Relaxed structures: Pmmn RuB2(110) on R-3m As(0001)

6 cells of RuB2(110) on 11 of As(0001), with [1-1-2] along [41-50]; the film is strained by +2.3% and −0.1% in the plane and −0.6% along its normal. The learned potential PET-MAD placed the film on the substrate, for up to three pairs of terminations. DFT then relaxed up to 6 Å on each side of the interface, with the rest of the substrate held and the rest of the film rigid, and the same atoms of each slab alone.

The interface (88 As, 120 B and 60 Ru atoms), relaxed in r2SCAN+rVV10:
268
Lattice="-1.8827 9.7827 0 -13.1787 -3.2609 0 0 0 38.4" pbc="T T F"
As -13.174 -3.258 7.082
As -11.291 0.003 7.082
As -7.526 0.003 7.082
As -3.761 0.003 7.082
As -13.174 3.264 7.082
As -9.409 3.264 7.082
As -5.643 3.264 7.082
As -1.878 3.264 7.082
As -11.291 6.525 7.082
As -7.526 6.525 7.082
As -3.76 6.525 7.082
As -11.292 -2.171 8.376
As -13.175 1.09 8.376
As -9.409 1.09 8.376
As -5.644 1.09 8.376
As -1.879 1.09 8.376
As -11.292 4.351 8.376
As -7.527 4.351 8.376
As -3.761 4.351 8.376
As -9.409 7.612 8.376
As -5.644 7.612 8.376
As -1.879 7.612 8.376
As -13.178 -1.087 10.674
As -9.413 -1.087 10.674
As -5.647 -1.087 10.674
As -11.295 2.174 10.674
As -7.53 2.174 10.674
As -3.765 2.174 10.674
As -13.178 5.435 10.674
As -9.413 5.435 10.674
As -5.647 5.435 10.674
As -1.882 5.435 10.674
As -3.765 8.696 10.674
As -11.296 0 11.954
As -7.531 0 11.954
As -3.765 0 11.954
As 0 0 11.954
As -13.179 3.261 11.954
As -9.413 3.261 11.954
As -5.648 3.261 11.954
As -1.883 3.261 11.954
As -11.296 6.522 11.954
As -7.531 6.522 11.954
As -3.765 6.522 11.954
As -11.296 -2.174 14.245
As -13.179 1.087 14.245
As -9.413 1.087 14.245
As -5.648 1.087 14.245
As -1.883 1.087 14.245
As -11.296 4.348 14.245
As -7.531 4.348 14.245
As -3.765 4.348 14.245
As -9.413 7.609 14.245
As -5.648 7.609 14.245
As -1.883 7.609 14.245
As -13.184 -1.081 15.536
As -9.422 -1.071 15.505
As -5.653 -1.078 15.528
As -3.768 2.168 15.517
As -13.197 5.443 15.542
As -9.427 5.433 15.525
As -5.669 5.438 15.535
As -1.891 5.418 15.538
As -3.766 8.694 15.525
As -11.307 2.166 15.55
As -7.522 2.17 15.592
As -7.635 -0.09 17.552
As -11.29 -0.054 17.681
As -11.285 6.541 17.733
As -9.44 3.177 17.782
As -1.841 3.224 17.831
As -13.149 3.258 17.769
As -13.127 -3.199 17.857
As -3.828 0.008 17.877
As -5.708 3.142 17.915
As -7.593 6.497 17.863
As -3.766 6.534 18.107
As -9.431 0.936 18.965
As -5.881 0.908 19.011
As -13.105 1.042 18.992
As -11.303 4.38 18.979
As -7.617 4.27 19.06
As -5.791 7.66 19.136
As -1.769 7.706 19.147
As -11.253 -2.247 19.175
As -9.543 7.555 19.153
As -1.95 1.102 19.277
As -3.682 4.328 19.291
B -11.435 4.701 21.042
B -10.963 -1.259 21.139
B -7.957 -1.246 21.06
B -13.017 0.906 21.074
B -14.387 4.746 21.143
B -1.386 0.336 21.155
B -2.747 4.264 21.165
B -4.339 0.426 21.345
B -9.42 2.557 21.298
B -6.407 2.621 21.398
B -7.833 6.373 21.371
B -4.828 6.366 21.408
Ru -9.444 0.315 21.465
Ru -6.417 0.437 21.546
Ru -7.881 4.121 21.533
Ru -2.834 1.942 21.646
Ru -12.863 6.285 21.573
Ru -9.874 6.345 21.61
Ru -6.266 7.924 21.577
Ru -13.029 -1.258 21.651
Ru -11.441 2.524 21.66
Ru -4.877 4.234 21.684
Ru -1.24 5.742 21.651
Ru -3.319 8.001 21.692
B -9.47 -1.823 21.926
B -11.572 0.294 21.898
B -1.311 3.591 21.918
B -12.919 4.136 21.908
B -10.023 4.128 21.938
B -14.993 6.273 21.93
B -2.861 -0.214 21.979
B -7.934 1.955 21.954
B -4.929 1.984 21.959
B -3.345 5.743 22
B -6.357 5.751 21.984
B -8.432 7.962 21.956
B -12.311 -0.599 23.502
B -9.37 -0.646 23.46
B -5.715 1.045 23.53
B -2.758 1.001 23.548
B -10.753 3.198 23.512
B -7.797 3.155 23.531
B -1.19 4.793 23.515
B -12.815 5.33 23.487
B -9.185 7.011 23.508
B -2.581 8.639 23.533
B -4.14 4.837 23.567
B -6.221 6.969 23.557
Ru -12.397 -2.875 23.988
Ru -5.822 -1.236 23.97
Ru -10.813 0.922 23.968
Ru -7.856 1.021 23.996
Ru -4.243 2.567 24.019
Ru -1.272 2.669 24.02
Ru -12.89 3.215 24.015
Ru -9.258 4.729 23.97
Ru -6.302 4.848 24.033
Ru -2.667 6.369 24.023
Ru -11.322 7.013 23.993
Ru -4.736 8.659 24.025
B -10.882 -1.201 24.447
B -7.954 -1.25 24.444
B -12.947 0.926 24.446
B -11.394 4.731 24.447
B -4.302 0.435 24.464
B -1.341 0.383 24.456
B -9.321 2.599 24.457
B -6.377 2.557 24.454
B -2.715 4.23 24.463
B -14.33 4.779 24.456
B -7.761 6.416 24.461
B -4.8 6.365 24.465
B -13.699 0.019 25.94
B -10.755 -0.025 25.939
B -7.11 1.65 25.94
B -4.165 1.605 25.939
B -12.13 3.824 25.94
B -9.186 3.779 25.939
B -2.596 5.41 25.939
B -5.541 5.454 25.94
B -14.206 5.953 25.939
B -10.561 7.628 25.94
B -7.617 7.584 25.939
B -3.972 9.259 25.94
Ru -10.819 -2.157 26.418
Ru -7.187 -0.627 26.399
Ru -4.23 -0.526 26.418
Ru -0.598 1.003 26.399
Ru -12.208 1.547 26.399
Ru -9.25 1.648 26.418
Ru -5.619 3.177 26.399
Ru -2.661 3.278 26.418
Ru -14.271 3.822 26.418
Ru -10.639 5.351 26.399
Ru -7.681 5.452 26.418
Ru -4.05 6.981 26.399
B -12.275 -0.588 26.876
B -9.327 -0.629 26.875
B -5.685 1.043 26.876
B -2.737 1.001 26.875
B -10.706 3.217 26.876
B -7.758 3.175 26.875
B -4.116 4.847 26.876
B -1.169 4.806 26.875
B -12.778 5.349 26.875
B -9.137 7.021 26.876
B -6.189 6.98 26.875
B -2.547 8.652 26.876
B -7.124 -1.58 28.352
B -10.07 -1.531 28.354
B -3.48 0.099 28.354
B -0.535 0.05 28.352
B -12.145 0.594 28.352
B -5.555 2.224 28.352
B -8.501 2.273 28.354
B -1.911 3.904 28.354
B -13.521 4.447 28.354
B -10.576 4.398 28.352
B -3.986 6.028 28.352
B -6.932 6.077 28.354
Ru -12.199 -1.538 28.801
Ru -8.577 -0.012 28.773
Ru -5.609 0.093 28.801
Ru -1.988 1.618 28.773
Ru -13.598 2.162 28.773
Ru -10.63 2.267 28.801
Ru -7.008 3.792 28.773
Ru -4.04 3.897 28.801
Ru -12.029 5.966 28.773
Ru -9.061 6.071 28.801
Ru -5.439 7.597 28.773
Ru -2.471 7.701 28.801
B -13.668 0.028 29.288
B -10.714 -0.01 29.29
B -4.125 1.62 29.29
B -7.079 1.658 29.288
B -12.099 3.832 29.288
B -9.146 3.794 29.29
B -2.556 5.425 29.29
B -5.51 5.463 29.288
B -14.166 5.968 29.29
B -10.53 7.636 29.288
B -7.577 7.598 29.29
B -3.941 9.267 29.288
B -11.5 -0.928 30.926
B -8.526 -0.92 30.937
B -4.911 0.703 30.926
B -1.937 0.711 30.937
B -13.547 1.254 30.937
B -9.931 2.877 30.926
B -6.957 2.884 30.937
B -3.342 4.507 30.926
B -11.978 5.058 30.937
B -8.363 6.681 30.926
B -5.388 6.689 30.937
B -1.773 8.311 30.926
Ru -13.624 -0.902 31.186
Ru -10.006 0.627 31.169
Ru -7.035 0.728 31.186
Ru -3.416 2.258 31.169
Ru -12.056 2.902 31.186
Ru -8.437 4.432 31.169
Ru -5.466 4.533 31.186
Ru -1.847 6.062 31.169
Ru -13.457 6.606 31.169
Ru -10.487 6.707 31.186
Ru -6.868 8.236 31.169
Ru -3.897 8.337 31.186
B -10.019 -1.569 31.547
B -7.037 -1.557 31.54
B -3.429 0.061 31.547
B -0.448 0.073 31.54
B -12.058 0.617 31.54
B -8.45 2.235 31.547
B -5.468 2.247 31.54
B -1.861 3.866 31.547
B -13.47 4.409 31.547
B -10.489 4.421 31.54
B -6.881 6.04 31.547
B -3.9 6.052 31.54

The strained slab of Pmmn RuB2(110) alone (120 B and 60 Ru atoms), relaxed in r2SCAN+rVV10:
180
Lattice="-1.8827 9.7827 0 -13.1787 -3.2609 0 0 0 24" pbc="T T F"
B -10.859 -1.188 6.848
B -7.886 -1.178 6.838
B -4.27 0.443 6.848
B -1.297 0.452 6.838
B -12.907 0.996 6.838
B -9.29 2.617 6.848
B -6.317 2.626 6.838
B -2.701 4.247 6.848
B -14.311 4.791 6.848
B -11.338 4.8 6.838
B -7.721 6.421 6.848
B -4.749 6.431 6.838
Ru -12.94 -1.198 7.228
Ru -9.313 0.335 7.229
Ru -6.351 0.433 7.228
Ru -2.724 1.966 7.229
Ru -11.371 2.607 7.228
Ru -7.744 4.14 7.229
Ru -4.782 4.237 7.228
Ru -1.155 5.77 7.229
Ru -12.765 6.314 7.229
Ru -9.802 6.411 7.228
Ru -6.176 7.944 7.229
Ru -3.213 8.041 7.228
B -9.387 -1.825 7.478
B -2.798 -0.194 7.479
B -11.439 0.351 7.476
B -7.818 1.98 7.479
B -4.849 1.981 7.476
B -1.229 3.61 7.478
B -12.838 4.154 7.479
B -9.87 4.155 7.476
B -6.249 5.784 7.479
B -3.28 5.786 7.476
B -14.89 6.329 7.476
B -8.301 7.96 7.476
B -12.232 -0.565 9.106
B -9.279 -0.598 9.11
B -2.689 1.032 9.11
B -5.642 1.066 9.106
B -10.663 3.24 9.106
B -7.71 3.206 9.11
B -1.121 4.836 9.11
B -4.074 4.87 9.106
B -12.73 5.38 9.11
B -9.094 7.044 9.106
B -6.141 7.01 9.11
B -2.505 8.674 9.106
Ru -12.328 -2.829 9.59
Ru -5.739 -1.198 9.59
Ru -10.759 0.976 9.59
Ru -7.781 1.07 9.618
Ru -4.17 2.606 9.59
Ru -1.192 2.7 9.618
Ru -12.802 3.243 9.618
Ru -9.19 4.78 9.59
Ru -6.213 4.874 9.618
Ru -2.601 6.41 9.59
Ru -11.233 7.048 9.618
Ru -4.644 8.678 9.618
B -10.803 -1.159 10.045
B -7.859 -1.214 10.044
B -1.269 0.417 10.044
B -4.214 0.472 10.045
B -12.879 0.96 10.044
B -9.235 2.646 10.045
B -6.29 2.591 10.044
B -2.645 4.276 10.045
B -14.255 4.82 10.045
B -11.31 4.765 10.044
B -4.721 6.395 10.044
B -7.666 6.45 10.045
B -8.603 -2.111 11.533
B -2.014 -0.481 11.533
B -10.679 0.018 11.532
B -13.623 0.063 11.533
B -4.09 1.648 11.532
B -7.034 1.693 11.533
B -9.11 3.822 11.532
B -12.055 3.867 11.533
B -5.465 5.497 11.533
B -2.521 5.453 11.532
B -14.13 5.996 11.532
B -7.541 7.627 11.532
Ru -10.743 -2.114 12.01
Ru -7.112 -0.584 11.992
Ru -4.154 -0.483 12.01
Ru -0.522 1.046 11.992
Ru -12.132 1.589 11.992
Ru -9.175 1.691 12.01
Ru -5.543 3.22 11.992
Ru -2.585 3.321 12.01
Ru -14.195 3.865 12.01
Ru -10.563 5.394 11.992
Ru -7.606 5.495 12.01
Ru -3.974 7.024 11.992
B -9.251 -0.586 12.468
B -12.199 -0.544 12.469
B -2.662 1.044 12.468
B -5.609 1.086 12.469
B -7.682 3.218 12.468
B -10.63 3.26 12.469
B -1.093 4.849 12.468
B -4.04 4.89 12.469
B -12.703 5.392 12.468
B -6.113 7.023 12.468
B -9.061 7.064 12.469
B -2.472 8.695 12.469
B -9.994 -1.488 13.947
B -7.048 -1.537 13.945
B -3.405 0.142 13.947
B -0.459 0.093 13.945
B -12.069 0.637 13.945
B -8.425 2.316 13.947
B -5.479 2.267 13.945
B -1.836 3.947 13.947
B -10.5 4.441 13.945
B -13.446 4.49 13.947
B -6.856 6.12 13.947
B -3.91 6.072 13.945
Ru -12.123 -1.495 14.393
Ru -8.502 0.031 14.366
Ru -5.534 0.136 14.393
Ru -1.912 1.661 14.366
Ru -13.522 2.205 14.366
Ru -10.554 2.31 14.393
Ru -6.933 3.835 14.366
Ru -3.965 3.94 14.393
Ru -11.953 6.009 14.366
Ru -8.985 6.114 14.393
Ru -5.364 7.64 14.366
Ru -2.396 7.744 14.393
B -8.572 -2.103 14.881
B -1.983 -0.473 14.881
B -10.639 0.033 14.882
B -13.592 0.071 14.881
B -7.003 1.701 14.881
B -4.049 1.663 14.882
B -9.07 3.837 14.882
B -12.024 3.875 14.881
B -5.434 5.505 14.881
B -2.48 5.467 14.882
B -14.09 6.011 14.882
B -7.501 7.641 14.882
B -11.425 -0.885 16.519
B -8.451 -0.877 16.53
B -4.835 0.746 16.519
B -1.861 0.754 16.53
B -13.471 1.297 16.53
B -9.856 2.919 16.519
B -6.882 2.927 16.53
B -3.266 4.55 16.519
B -11.902 5.101 16.53
B -8.287 6.724 16.519
B -5.313 6.732 16.53
B -1.697 8.354 16.519
Ru -13.549 -0.859 16.779
Ru -9.93 0.671 16.762
Ru -6.959 0.771 16.779
Ru -3.341 2.301 16.762
Ru -11.98 2.945 16.779
Ru -8.361 4.475 16.762
Ru -5.391 4.576 16.779
Ru -1.772 6.105 16.762
Ru -13.381 6.649 16.762
Ru -10.411 6.75 16.779
Ru -6.792 8.279 16.762
Ru -3.822 8.38 16.779
B -9.943 -1.526 17.14
B -6.962 -1.514 17.133
B -3.354 0.104 17.14
B -0.372 0.116 17.133
B -11.982 0.66 17.133
B -8.374 2.278 17.14
B -5.393 2.29 17.133
B -1.785 3.909 17.14
B -13.395 4.452 17.14
B -10.413 4.464 17.133
B -6.805 6.083 17.14
B -3.824 6.095 17.133
